Relaxed structures from a DFT study of N on O's site in amorphous In-Ga-Zn oxide (In:Ga:Zn = 1:4:1)

They can include metastable forms and reference structures, such as a clean host or a free molecule. Learned potentials proposed many of the starting structures, and made any amorphous part.

A periodic cell (Ga48In12NO101Zn12, charge +1), relaxed in r2SCAN:
174
Lattice="12.9534 0 0 0 12.9534 0 0 0 12.9534" pbc="T T T"
Zn 9.163 4.087 0.082
O 3.723 12.015 0.07
O 4.988 5.656 0.254
O 1.699 8.986 0.402
O 8.891 9.106 0.35
Ga 0.275 10.145 0.398
O 10.32 6.497 0.711
N 8.843 6.013 0.788
O 2.663 3.471 0.96
Ga 2.68 5.353 1.223
Zn 10.571 8.395 1.254
Zn 7.388 9.934 1.329
Zn 5.107 7.279 1.478
O 1.267 0.189 1.57
Ga 9.655 12.406 1.613
In 7.25 1.835 1.659
O 5.91 3.41 1.723
O 10.223 3.671 1.744
In 12.272 4.605 1.887
In 2.879 11.875 1.934
O 9.163 1.204 1.982
O 11.371 0.019 2.092
O 12.69 2.582 2.11
Zn 2.612 8.665 2.122
O 3.382 6.794 2.168
O 0.598 10.712 2.183
O 6.375 8.512 2.333
O 8.252 11.418 2.304
Ga 10.909 1.955 2.408
O 1.225 5.322 2.433
In 1.785 2.069 2.467
O 3.785 10.148 2.463
O 3.516 0.703 2.918
In 9.271 5.242 2.888
O 11.08 8.95 2.961
Ga 12.873 12.363 2.966
O 6.528 0.738 3.345
Zn 5.959 4.405 3.386
O 11.28 5.568 3.49
O 1.38 8.083 3.458
O 8.831 7.207 3.59
Ga 7.051 7.571 3.789
Ga 7.609 12.229 3.838
Ga 4.892 1.385 3.892
O 7.875 4.022 3.908
Ga 1.798 6.361 3.851
In 12.877 9.406 3.875
O 5.783 6.252 3.964
O 0.946 0.517 4.069
Zn 4.764 9.946 4.069
O 4.676 3.175 4.189
O 11.112 1.999 4.272
O 1.653 3.098 4.301
Ga 9.969 8.459 4.324
O 12.178 11.357 4.451
O 6.444 11.051 4.716
O 3.201 5.588 4.825
Zn 0.037 2.105 4.862
O 9.041 12.696 4.896
O 9.138 9.933 4.995
Ga 3.146 3.756 5.059
Ga 11.856 6.031 5.143
Zn 2.517 12.855 5.056
O 3.945 8.43 5.16
O 3.5 11.098 5.281
O 0.721 6.181 5.426
Ga 4.569 6.705 5.38
Ga 10.069 1.211 5.521
O 11.293 7.794 5.471
O 4.346 0.794 5.606
O 7.075 8.155 5.552
Ga 7.95 3.769 5.742
O 0.913 9.682 5.832
Ga 7.449 9.916 6.005
Ga 9.939 11.366 6.04
Ga 2.751 9.555 6.089
Ga 12.952 11.332 6.153
O 9.133 2.47 6.442
O 11.376 4.858 6.445
O 8.477 5.405 6.428
In 5.159 11.915 6.407
O 6.561 2.926 6.613
O 1.344 12.494 6.605
O 10.842 0.028 6.738
O 12.734 2.093 6.797
O 3.472 3.222 6.784
O 5.399 6.051 6.897
O 11.434 10.558 6.902
Ga 4.993 2.038 6.957
O 5.845 10.054 7.045
Ga 1.322 6.142 7.199
O 8.544 10.873 7.225
In 7.231 6.874 7.262
In 11.744 8.649 7.432
O 6.336 0.424 7.473
Ga 12.291 3.684 7.597
O 3.02 6.473 7.709
Ga 0.705 0.782 7.775
O 1.029 4.422 7.803
In 9.969 5.492 7.925
O 2.866 9.414 7.926
In 7.883 1.761 8.059
O 0.252 7.352 8.105
O 10.152 7.613 8.208
Ga 2.406 3.279 8.341
O 4.216 11.993 8.28
Ga 4.511 5.45 8.487
Ga 10.972 0.142 8.694
O 4.426 1.708 8.726
O 7.311 8.478 8.653
O 12.757 12.443 8.742
Ga 6.125 9.871 8.827
O 9.109 0.143 8.887
O 1.523 1.826 9.002
O 5.987 4.263 8.992
O 11.295 4.32 9.012
Ga 8.515 11.362 9.006
O 8.261 6.165 9.092
Zn 3.352 7.871 9.056
Ga 3.269 10.727 9.109
Ga 5.507 0.097 9.216
O 8.675 3.392 9.181
O 11.456 1.8 9.427
O 3.503 4.177 9.457
Ga 8.93 8.037 9.558
O 12.456 9.566 9.649
O 6.764 11.463 9.561
Ga 5.003 2.985 9.924
Ga 7.542 4.686 9.881
O 4.749 6.731 9.859
Ga 0.297 7.946 9.883
O 6.645 1.613 10.037
O 4.699 9.652 10.038
O 9.133 9.904 10.023
Ga 10.277 3.094 10.129
Ga 0.007 11.275 10.234
O 2.057 11.461 10.242
Zn 0.263 2.081 10.547
O 2.02 8.138 10.458
O 11.04 11.911 10.46
O 12.548 6.544 10.847
O 4.712 12.74 10.883
O 1.336 3.658 11.176
O 9.653 7.419 11.216
O 9.429 1.652 11.307
O 10.001 4.498 11.356
Ga 2.933 12.605 11.416
O 6.758 5.09 11.489
Ga 5.446 6.472 11.533
Ga 7.627 1.527 11.58
Ga 10.671 0.349 11.663
Ga 0.706 5.273 11.695
O 6.746 7.879 11.706
Ga 5.476 9.285 11.724
O 2.072 1.199 11.828
O 4.609 3.044 11.771
Ga 10.948 6.046 11.816
In 10.184 10.208 11.76
O 12.101 1.408 12.033
Ga 2.76 2.906 12.137
O 0.305 11.516 12.119
Ga 2.506 7.879 12.182
O 2.152 6.083 12.526
O 4.312 8.086 12.501
Ga 5.512 12.235 12.483
Ga 8.331 7.457 12.58
O 7.562 2.987 12.755
O 6.219 10.564 12.759
O 9.841 12.047 12.79
Zn 0.429 0.399 12.892
O 6.812 0.481 12.926
Ga 5.883 4.009 12.898
O 12.288 5.071 12.856
O 11.678 9.298 12.88

A periodic cell (Ga48In12NO101Zn12, charge +1), relaxed in HSE06:
174
Lattice="12.9534 0 0 0 12.9534 0 0 0 12.9534" pbc="T T T"
Zn 9.168 4.085 0.085
O 3.737 12.029 0.058
O 5.042 5.668 0.241
O 1.682 8.97 0.395
O 8.891 9.102 0.351
Ga 0.274 10.141 0.381
O 10.312 6.502 0.702
N 8.874 6.02 0.796
O 2.65 3.483 0.967
Ga 2.638 5.361 1.242
Zn 10.579 8.403 1.258
Zn 7.389 9.935 1.331
Zn 5.108 7.275 1.463
O 1.275 0.192 1.569
In 7.241 1.815 1.638
Ga 9.657 12.423 1.619
O 5.932 3.405 1.715
O 10.228 3.671 1.759
In 12.266 4.599 1.9
In 2.912 11.921 1.919
O 9.154 1.212 1.987
O 11.366 0.034 2.111
O 12.69 2.589 2.138
Zn 2.604 8.674 2.113
O 3.379 6.795 2.15
O 0.57 10.717 2.157
O 6.375 8.51 2.341
O 8.258 11.429 2.305
Ga 10.905 1.96 2.427
In 1.784 2.071 2.467
O 1.207 5.331 2.456
O 3.745 10.183 2.484
O 3.537 0.743 2.875
In 9.273 5.247 2.887
O 11.102 8.902 2.982
Ga 12.883 12.37 2.952
O 6.526 0.737 3.333
Zn 5.977 4.397 3.387
O 11.273 5.562 3.491
O 1.379 8.086 3.456
O 8.825 7.205 3.593
Ga 7.049 7.571 3.795
In 12.896 9.43 3.838
Ga 7.612 12.235 3.838
Ga 4.896 1.393 3.885
O 7.888 4.051 3.926
Ga 1.781 6.371 3.867
O 5.784 6.253 3.97
O 0.973 0.505 4.062
Zn 4.751 9.963 4.073
O 4.686 3.179 4.195
O 11.109 1.984 4.286
O 1.669 3.087 4.296
Ga 9.97 8.448 4.336
O 12.201 11.357 4.434
O 6.452 11.059 4.72
O 3.191 5.596 4.828
Zn 0.045 2.088 4.856
O 9.038 12.688 4.908
Ga 3.152 3.761 5.05
O 9.148 9.932 4.994
Ga 11.843 6.03 5.142
Zn 2.521 12.854 5.095
O 3.951 8.436 5.164
O 3.516 11.107 5.306
O 0.704 6.189 5.433
Ga 4.568 6.708 5.37
Ga 10.066 1.199 5.531
O 11.244 7.762 5.512
O 4.362 0.792 5.596
O 7.093 8.154 5.557
Ga 7.952 3.768 5.752
O 0.938 9.691 5.796
Ga 7.46 9.917 5.999
Ga 9.941 11.358 6.049
Ga 2.764 9.56 6.094
Ga 0.011 11.316 6.131
O 9.117 2.451 6.44
O 11.36 4.857 6.436
O 8.461 5.4 6.45
In 5.177 11.918 6.412
O 6.561 2.923 6.617
O 1.32 12.498 6.614
O 10.832 0.017 6.749
O 12.724 2.092 6.795
O 3.458 3.21 6.77
O 5.378 6.089 6.91
O 11.452 10.541 6.875
Ga 4.99 2.043 6.951
O 5.868 10.064 7.044
Ga 1.302 6.144 7.206
O 8.565 10.845 7.235
In 7.219 6.875 7.263
In 11.724 8.645 7.438
O 6.344 0.423 7.47
Ga 12.271 3.684 7.581
O 2.994 6.463 7.728
Ga 0.68 0.783 7.782
O 1.006 4.421 7.793
In 9.969 5.516 7.911
O 2.88 9.419 7.927
In 7.88 1.753 8.057
O 0.238 7.363 8.104
O 10.158 7.613 8.237
Ga 2.388 3.283 8.32
O 4.235 11.986 8.277
Ga 4.493 5.457 8.492
Ga 10.964 0.147 8.704
O 4.434 1.703 8.715
O 7.308 8.467 8.662
Ga 6.135 9.87 8.822
O 12.744 12.453 8.761
O 9.105 0.134 8.881
O 1.512 1.835 8.988
O 5.961 4.264 8.981
O 11.257 4.31 8.981
Ga 8.522 11.353 9.01
O 8.257 6.156 9.076
Zn 3.336 7.867 9.062
Ga 3.285 10.729 9.109
Ga 5.516 0.099 9.208
O 8.652 3.367 9.2
O 11.448 1.803 9.434
O 3.489 4.165 9.439
Ga 8.924 8.031 9.569
O 12.467 9.565 9.646
O 6.773 11.458 9.551
Ga 7.523 4.678 9.846
Ga 4.987 2.984 9.915
O 4.736 6.723 9.871
Ga 0.289 7.941 9.886
O 6.637 1.612 10.034
O 4.714 9.652 10.035
O 9.131 9.899 10.041
Ga 10.264 3.094 10.123
Ga 0.003 11.271 10.23
O 2.074 11.469 10.233
Zn 0.262 2.09 10.548
O 2.008 8.123 10.466
O 11.031 11.908 10.468
O 12.546 6.533 10.846
O 4.723 12.73 10.872
O 1.331 3.663 11.196
O 9.639 7.392 11.214
O 9.428 1.641 11.302
O 10.05 4.473 11.377
Ga 2.95 12.612 11.401
O 6.768 5.071 11.463
Ga 5.472 6.459 11.523
Ga 7.628 1.535 11.567
Ga 10.676 0.353 11.662
Ga 0.706 5.277 11.71
O 6.747 7.872 11.721
Ga 5.477 9.274 11.721
O 2.095 1.201 11.829
O 4.602 3.06 11.764
Ga 10.952 6.041 11.823
In 10.166 10.227 11.775
O 12.115 1.39 12.031
Ga 2.759 2.915 12.146
O 0.321 11.504 12.101
Ga 2.511 7.873 12.184
O 2.154 6.081 12.534
O 4.307 8.098 12.504
Ga 5.524 12.229 12.466
Ga 8.338 7.451 12.585
O 7.565 2.982 12.752
O 6.215 10.559 12.752
O 9.854 12.057 12.802
Zn 0.458 0.381 12.871
O 6.813 0.482 12.909
Ga 5.893 4.008 12.891
O 12.306 5.111 12.891
O 11.661 9.321 12.875

A periodic cell (Ga48In12NO101Zn12, net moment 1 μB), relaxed in r2SCAN:
174
Lattice="12.9534 0 0 0 12.9534 0 0 0 12.9534" pbc="T T T"
O 3.662 12.018 0.032
O 4.684 5.408 0.101
O 1.754 9.001 0.352
Ga 0.289 10.1 0.363
O 8.835 9.099 0.497
O 10.005 6.519 0.735
O 2.652 3.428 0.891
Ga 2.871 5.348 1.085
N 7.354 6.342 1.341
Zn 10.605 8.281 1.319
Zn 7.351 9.961 1.466
O 1.266 0.234 1.553
In 7.209 1.784 1.625
Ga 9.679 12.435 1.635
O 5.89 3.38 1.705
O 10.243 3.666 1.683
Zn 5.469 6.715 1.71
O 9.187 1.26 1.871
In 2.875 11.9 1.925
In 12.375 4.625 1.96
Zn 2.842 8.593 1.994
O 11.376 0.061 2.148
O 3.612 6.769 2.099
O 0.624 10.754 2.11
O 12.712 2.602 2.191
O 8.272 11.496 2.34
In 1.848 2.103 2.427
O 1.384 5.302 2.361
Ga 10.921 1.982 2.455
In 9.202 5.387 2.537
O 3.769 10.196 2.458
O 3.588 0.766 2.798
O 6.366 8.877 2.795
Ga 12.916 12.392 2.945
O 11.204 8.878 2.998
O 1.512 8.062 3.309
O 6.573 0.769 3.377
Zn 6.098 4.375 3.389
O 11.247 5.607 3.409
O 8.887 7.283 3.52
Ga 1.831 6.351 3.799
In 0.088 9.417 3.756
Ga 4.909 1.405 3.866
O 7.99 4.077 3.868
Ga 7.133 7.613 3.898
Zn 4.958 9.827 3.908
Ga 7.665 12.271 3.899
O 5.858 6.262 4.003
O 1.032 0.503 4.065
O 4.735 3.202 4.183
O 11.141 2.01 4.307
O 1.701 3.102 4.283
Ga 10.022 8.492 4.341
O 12.267 11.339 4.404
Zn 0.095 2.095 4.822
O 3.212 5.602 4.813
O 6.547 11.113 4.808
O 9.111 12.738 4.934
Ga 3.194 3.77 5.032
O 9.203 9.986 4.996
Ga 11.805 6.041 5.079
O 4.048 8.422 5.134
Zn 2.558 12.815 5.09
O 3.576 11.098 5.234
O 0.688 6.219 5.338
Ga 4.596 6.688 5.375
O 4.359 0.797 5.57
Ga 10.128 1.24 5.589
O 11.165 7.72 5.587
Ga 8.018 3.79 5.7
O 7.26 8.129 5.675
O 1.032 9.649 5.714
Ga 2.867 9.55 6.029
Ga 7.523 9.923 6.052
Ga 0.096 11.249 6.086
Ga 9.991 11.382 6.073
O 11.355 4.854 6.383
In 5.201 11.889 6.372
O 9.183 2.507 6.485
O 8.463 5.407 6.469
O 6.607 2.915 6.563
O 1.359 12.459 6.624
O 10.837 0.031 6.815
O 12.701 2.063 6.758
O 3.51 3.237 6.759
Ga 5.028 2.031 6.916
O 5.39 6.022 6.903
O 11.521 10.549 6.856
Ga 1.286 6.159 7.125
O 5.907 10.039 7.067
In 7.206 6.844 7.348
O 8.65 10.825 7.297
O 6.355 0.412 7.442
Ga 12.276 3.686 7.507
In 11.653 8.654 7.495
O 1.017 4.411 7.683
O 2.982 6.446 7.67
Ga 0.672 0.757 7.755
In 9.993 5.571 7.888
O 2.903 9.39 7.875
In 7.88 1.758 8.045
O 0.16 7.286 8.077
O 4.229 11.962 8.242
Ga 2.382 3.279 8.27
O 10.114 7.632 8.356
Ga 4.482 5.417 8.472
O 4.427 1.67 8.669
O 7.271 8.431 8.748
Ga 10.953 0.124 8.755
O 12.753 12.469 8.797
O 1.485 1.847 8.949
O 11.279 4.317 8.932
Ga 6.123 9.854 8.854
O 9.084 0.154 8.96
O 5.971 4.222 9.004
Zn 3.326 7.839 9.025
O 8.263 6.103 9.137
Ga 3.285 10.693 9.081
Ga 8.539 11.343 9.073
Ga 5.512 0.06 9.185
O 8.62 3.321 9.281
O 3.464 4.138 9.434
O 11.424 1.792 9.485
O 12.429 9.518 9.605
O 6.771 11.454 9.566
Ga 8.834 7.979 9.707
O 4.731 6.699 9.814
Ga 4.963 2.935 9.887
Ga 7.504 4.656 9.941
Ga 0.204 7.854 9.871
O 6.631 1.542 10.007
O 4.691 9.652 10.047
Ga 10.293 3.15 10.06
O 9.087 9.875 10.119
Ga 12.93 11.221 10.213
O 2.043 11.407 10.2
O 1.941 8.075 10.383
O 10.995 11.885 10.444
Zn 0.246 2.057 10.543
O 4.692 12.688 10.846
O 12.413 6.513 10.889
O 1.252 3.66 11.195
O 10.002 4.413 11.417
O 9.511 7.367 11.351
Ga 2.91 12.574 11.357
O 9.424 1.642 11.505
O 6.692 5.081 11.535
Ga 5.364 6.473 11.545
Ga 7.574 1.451 11.558
Ga 10.683 0.291 11.681
O 2.018 1.169 11.726
O 4.58 2.895 11.718
Ga 0.595 5.267 11.743
O 6.754 7.836 11.706
Ga 5.492 9.215 11.742
In 10.077 10.109 11.892
Ga 10.802 6.029 11.988
O 12.082 1.386 12.073
Ga 2.721 2.875 12.078
Ga 2.465 7.856 12.102
O 0.275 11.477 12.085
O 4.272 7.98 12.345
O 2.036 6.105 12.524
Ga 5.461 12.169 12.465
O 7.53 2.924 12.717
O 6.161 10.512 12.819
O 9.891 11.995 12.836
Zn 0.448 0.35 12.854
O 6.775 0.407 12.912
Zn 9.531 3.269 12.896
Ga 5.835 3.921 12.851
O 12.204 5.103 12.95
Ga 8.267 7.371 12.86
O 11.665 9.249 12.925

A periodic cell (Ga48In12NO101Zn12, net moment 1 μB), relaxed in HSE06:
174
Lattice="12.9534 0 0 0 12.9534 0 0 0 12.9534" pbc="T T T"
O 12.216 5.136 0.021
O 3.675 12.032 0.023
O 4.694 5.409 0.112
O 1.735 8.988 0.342
Ga 0.281 10.097 0.349
O 8.832 9.097 0.495
O 10.003 6.525 0.739
O 2.65 3.429 0.896
Ga 2.864 5.351 1.09
Zn 10.608 8.289 1.325
N 7.367 6.337 1.358
O 1.276 0.236 1.549
Zn 7.355 9.97 1.471
In 7.201 1.765 1.603
Ga 9.685 12.452 1.636
O 5.915 3.375 1.697
O 10.239 3.67 1.692
Zn 5.463 6.707 1.712
O 9.181 1.271 1.865
In 2.901 11.935 1.911
In 12.377 4.626 1.968
Zn 2.821 8.602 1.989
O 3.601 6.774 2.093
O 0.596 10.759 2.087
O 11.371 0.078 2.167
O 12.711 2.613 2.215
O 8.284 11.51 2.343
In 1.846 2.104 2.424
O 1.38 5.302 2.368
Ga 10.916 1.994 2.471
In 9.21 5.393 2.549
O 3.728 10.218 2.478
O 3.598 0.785 2.784
O 6.372 8.887 2.809
Ga 12.921 12.395 2.934
O 11.22 8.847 3.018
O 1.499 8.059 3.306
O 6.573 0.766 3.36
Zn 6.122 4.365 3.39
O 11.251 5.603 3.409
O 8.886 7.285 3.53
In 0.1 9.432 3.733
Ga 1.827 6.354 3.799
Ga 4.916 1.407 3.861
O 8.004 4.098 3.89
Ga 7.134 7.617 3.905
Zn 4.946 9.828 3.904
Ga 7.671 12.278 3.901
O 5.858 6.268 4.002
O 1.047 0.492 4.055
O 4.748 3.201 4.182
O 11.133 2.006 4.318
O 1.719 3.087 4.274
Ga 10.026 8.488 4.352
O 12.286 11.335 4.389
Zn 0.1 2.081 4.813
O 3.21 5.603 4.811
O 6.561 11.125 4.818
O 9.111 12.734 4.946
Ga 3.204 3.77 5.019
O 9.214 9.985 5.003
Ga 11.803 6.048 5.075
O 4.049 8.423 5.139
Zn 2.566 12.817 5.112
O 0.684 6.222 5.337
O 3.594 11.104 5.255
Ga 4.595 6.69 5.367
O 4.379 0.795 5.563
Ga 10.126 1.232 5.598
O 11.142 7.705 5.61
Ga 8.021 3.788 5.714
O 7.273 8.13 5.681
O 1.055 9.662 5.688
Ga 2.878 9.556 6.033
Ga 7.535 9.926 6.051
Ga 0.105 11.24 6.069
Ga 9.994 11.378 6.084
O 11.346 4.864 6.373
In 5.218 11.889 6.377
O 9.17 2.49 6.49
O 8.45 5.403 6.489
O 6.608 2.913 6.573
O 1.338 12.468 6.621
O 3.498 3.22 6.742
O 10.836 0.025 6.823
O 12.695 2.068 6.753
O 11.535 10.534 6.834
Ga 5.028 2.03 6.913
O 5.378 6.057 6.915
Ga 1.271 6.16 7.125
O 5.93 10.048 7.071
In 7.201 6.85 7.349
O 8.67 10.806 7.308
O 6.361 0.412 7.441
Ga 12.26 3.691 7.489
In 11.643 8.656 7.5
O 0.998 4.414 7.676
O 2.963 6.436 7.676
Ga 0.655 0.761 7.754
In 9.993 5.592 7.872
O 2.919 9.395 7.877
In 7.875 1.755 8.051
O 0.153 7.297 8.073
Ga 2.368 3.284 8.247
O 4.25 11.953 8.24
O 10.124 7.63 8.374
Ga 4.47 5.426 8.477
O 4.434 1.667 8.661
Ga 10.947 0.134 8.763
O 7.273 8.421 8.759
O 12.747 12.481 8.809
O 9.081 0.151 8.95
O 1.475 1.857 8.933
O 11.244 4.312 8.899
Ga 6.138 9.854 8.855
O 5.95 4.226 8.998
Zn 3.303 7.831 9.025
O 8.262 6.096 9.124
Ga 3.304 10.693 9.084
Ga 8.55 11.338 9.078
Ga 5.521 0.061 9.179
O 8.597 3.303 9.31
O 3.453 4.13 9.41
O 11.413 1.8 9.493
O 12.436 9.517 9.597
O 6.786 11.45 9.561
Ga 8.837 7.972 9.713
O 4.71 6.692 9.828
Ga 4.945 2.937 9.876
Ga 7.484 4.659 9.922
Ga 0.192 7.848 9.87
O 6.626 1.537 10.004
O 4.711 9.655 10.048
Ga 10.284 3.159 10.051
O 9.093 9.871 10.136
Ga 12.923 11.219 10.203
O 2.06 11.41 10.193
O 1.925 8.062 10.388
O 10.985 11.891 10.438
Zn 0.246 2.062 10.542
O 4.702 12.678 10.837
O 12.411 6.506 10.891
O 1.246 3.662 11.214
Ga 2.925 12.577 11.343
O 10.045 4.392 11.432
O 9.493 7.336 11.353
Ga 7.575 1.455 11.546
O 9.42 1.626 11.514
O 6.678 5.07 11.519
Ga 5.359 6.466 11.55
Ga 10.687 0.29 11.678
O 2.034 1.167 11.722
O 4.568 2.91 11.706
O 6.741 7.823 11.735
Ga 5.489 9.205 11.742
Ga 0.593 5.27 11.755
In 10.057 10.119 11.91
Ga 10.802 6.023 11.997
O 12.094 1.365 12.068
Ga 2.717 2.877 12.084
Ga 2.459 7.849 12.1
O 0.28 11.464 12.065
O 4.26 7.981 12.337
Ga 5.47 12.164 12.45
O 2.039 6.1 12.526
O 7.526 2.917 12.708
Zn 0.47 0.332 12.837
Ga 5.835 3.918 12.845
O 6.152 10.506 12.816
O 9.912 11.996 12.846
O 6.775 0.405 12.897
Zn 9.529 3.255 12.9
Ga 8.272 7.365 12.869
O 11.648 9.263 12.921

A periodic cell (Ga48In12NO101Zn12, charge -1), relaxed in r2SCAN:
174
Lattice="12.9534 0 0 0 12.9534 0 0 0 12.9534" pbc="T T T"
O 12.227 5.158 0.033
O 4.724 5.361 0.033
O 11.626 9.21 0.01
O 3.657 12.092 0.04
Ga 6.453 4.524 0.321
O 1.725 8.976 0.338
Ga 0.255 10.068 0.362
O 8.784 9.019 0.547
O 10 6.495 0.738
O 2.615 3.405 0.868
Ga 2.98 5.31 1.025
N 7.324 6.054 1.242
Zn 10.576 8.232 1.37
O 1.249 0.224 1.547
Zn 7.317 9.944 1.461
In 7.2 1.819 1.636
Ga 9.66 12.421 1.627
O 10.28 3.643 1.697
O 5.968 3.445 1.813
Zn 5.558 6.808 1.822
O 9.17 1.235 1.901
Zn 2.872 8.569 1.945
In 2.862 11.892 1.917
In 12.402 4.616 1.977
O 11.365 0.04 2.137
O 3.661 6.755 2.078
O 0.623 10.743 2.097
O 12.716 2.586 2.223
O 1.428 5.296 2.325
O 8.263 11.467 2.345
In 1.852 2.102 2.401
O 3.78 10.189 2.429
Ga 10.914 1.968 2.46
In 9.156 5.376 2.501
O 3.568 0.747 2.829
O 6.327 8.797 2.768
Ga 12.913 12.385 2.935
O 11.222 8.869 3.018
O 1.556 8.075 3.292
O 6.561 0.752 3.371
O 11.244 5.625 3.384
Zn 6.134 4.375 3.504
O 8.909 7.298 3.522
Ga 1.858 6.35 3.75
In 0.116 9.409 3.746
Ga 4.908 1.399 3.869
O 8.038 4.068 3.918
Ga 7.166 7.606 3.925
Zn 4.942 9.819 3.905
Ga 7.66 12.266 3.896
O 5.874 6.274 4.047
O 1.023 0.489 4.064
O 4.739 3.188 4.217
O 11.13 1.989 4.31
O 1.701 3.092 4.269
Ga 10.034 8.5 4.361
O 12.273 11.325 4.391
Zn 0.09 2.087 4.797
O 3.22 5.603 4.795
O 6.544 11.093 4.8
Ga 3.184 3.772 5.019
Ga 11.808 6.052 5.049
O 9.211 9.998 5.003
O 9.087 12.738 4.957
O 4.056 8.434 5.148
Zn 2.566 12.826 5.074
O 3.583 11.1 5.223
O 0.693 6.244 5.293
Ga 4.579 6.696 5.398
O 4.365 0.796 5.577
Ga 10.121 1.236 5.601
O 11.157 7.712 5.612
Ga 8.061 3.789 5.736
O 7.284 8.145 5.689
O 1.041 9.651 5.711
Ga 2.872 9.563 6.04
Ga 7.532 9.938 6.068
Ga 0.103 11.256 6.072
Ga 9.993 11.386 6.088
O 11.354 4.857 6.344
In 5.202 11.893 6.378
O 9.21 2.504 6.527
O 8.476 5.428 6.47
O 6.629 2.918 6.572
O 1.367 12.461 6.614
O 12.706 2.062 6.74
O 3.509 3.25 6.743
O 10.855 0.027 6.809
O 11.533 10.553 6.848
Ga 5.035 2.053 6.906
O 5.405 6.021 6.901
Ga 1.293 6.18 7.079
O 5.917 10.048 7.08
O 8.671 10.81 7.322
O 6.364 0.406 7.44
In 7.211 6.857 7.354
Ga 12.279 3.693 7.465
In 11.66 8.669 7.506
O 1.018 4.427 7.615
O 2.994 6.501 7.596
Ga 0.681 0.761 7.747
In 10.02 5.607 7.865
O 2.901 9.421 7.883
In 7.874 1.753 8.073
O 0.156 7.276 8.059
Ga 2.364 3.291 8.238
O 4.227 11.973 8.24
O 10.129 7.651 8.383
Ga 4.472 5.435 8.452
O 4.428 1.689 8.638
Ga 10.962 0.128 8.755
O 7.267 8.433 8.766
O 12.766 12.475 8.797
O 9.093 0.158 8.932
O 1.479 1.865 8.933
O 11.287 4.324 8.89
Ga 6.133 9.869 8.871
O 5.927 4.216 9
Zn 3.326 7.858 9.005
O 8.277 6.106 9.109
Ga 3.294 10.714 9.107
Ga 8.554 11.351 9.1
Ga 5.504 0.093 9.186
O 8.625 3.334 9.279
O 3.41 4.203 9.385
O 11.428 1.799 9.485
O 12.435 9.51 9.585
O 6.782 11.466 9.571
Ga 8.826 7.967 9.726
O 4.727 6.72 9.789
Ga 4.87 2.963 9.903
Ga 7.479 4.658 9.887
Ga 0.202 7.838 9.856
O 6.638 1.552 10.002
Ga 10.308 3.171 10.033
O 4.694 9.66 10.051
O 9.079 9.868 10.144
Ga 12.909 11.217 10.211
O 2.033 11.399 10.223
O 1.937 8.066 10.361
O 10.972 11.898 10.406
Zn 0.213 2.029 10.565
O 4.672 12.635 10.82
O 12.421 6.51 10.889
O 1.195 3.639 11.194
O 10.094 4.393 11.42
O 9.494 7.363 11.374
Ga 2.891 12.611 11.354
O 9.374 1.634 11.498
O 6.77 5.168 11.47
Ga 5.336 6.461 11.528
Ga 7.507 1.593 11.592
O 4.419 2.668 11.609
Ga 10.607 0.262 11.668
O 1.877 1.124 11.71
Ga 0.602 5.257 11.758
O 6.724 7.849 11.753
Ga 5.477 9.23 11.762
Ga 2.684 2.83 12.049
Ga 10.815 6.039 11.998
In 9.998 10.018 11.958
O 11.991 1.362 12.112
Ga 2.448 7.841 12.082
O 0.212 11.44 12.086
O 4.242 8.001 12.334
O 2.072 6.08 12.497
Ga 5.453 12.224 12.461
O 7.646 3.032 12.808
O 6.14 10.552 12.829
O 9.851 11.945 12.831
Zn 0.371 0.312 12.866
O 6.739 0.49 12.916
Zn 9.659 3.215 12.886
Ga 8.212 7.258 12.907
